Relaxed point defects in ScPd2Hf (Fm-3m)

Each is one defect in a periodic cell, named by the atoms that it adds and removes. Nearby atoms may have rearranged, and its site needn't be the most stable one. Unless it was free, the lattice is the bulk crystal's, which may come from another functional.

One Pd vacancy (Hf12Pd23Sc12), relaxed in r2SCAN:
47
Lattice="0 6.606 -6.606 0 -6.606 -6.606 -9.9089 0 9.9089" pbc="T T T"
Pd -1.472 -1.652 -8.268
Pd -1.738 1.654 -8.231
Sc -3.303 -3.259 -6.606
Hf -3.303 -0.031 -6.606
Pd -1.657 -4.957 -4.966
Pd -1.543 -1.626 -4.951
Pd -4.868 1.654 -4.981
Pd -1.564 4.93 -4.961
Pd -5.134 -1.652 -4.944
Pd -1.731 1.658 -4.941
Hf -3.273 -3.27 -3.3
Hf -6.622 0.027 -3.278
Sc -3.322 -0.041 -3.312
Hf -0.005 0.016 -3.281
Sc -9.874 0.054 -3.271
Sc -6.649 3.258 -3.257
Hf -3.333 3.336 -3.306
Sc -0.008 3.278 -3.294
Sc -3.284 6.565 -3.294
Pd -4.875 -4.947 -1.665
Pd -8.257 -1.638 -1.651
Pd -1.823 1.646 -1.682
Pd -5.063 4.98 -1.655
Pd -5.042 -1.676 -1.645
Pd -1.491 -1.653 -1.642
Pd -4.949 1.649 -1.64
Sc -6.607 -6.595 0.001
Hf -6.61 -3.312 0.007
Sc -3.303 -3.268 0
Hf -9.893 0.027 -0.025
Hf -3.303 -0.034 0
Sc -6.641 0.054 -0.032
Sc -9.866 3.258 -0.046
Hf -6.618 3.269 -0.007
Pd -8.256 -1.652 1.646
Pd -5.115 -1.653 1.642
Pd -8.286 1.652 1.595
Pd -8.229 -4.954 1.708
Pd -4.783 1.646 1.682
Pd -8.259 4.954 1.657
Hf -9.897 -3.337 3.31
Sc -9.908 0.011 3.302
Hf -6.601 0.016 3.281
Hf -9.905 3.294 3.296
Sc -6.598 3.278 3.294
Pd -8.257 -1.665 4.954
Pd -8.257 1.644 4.954
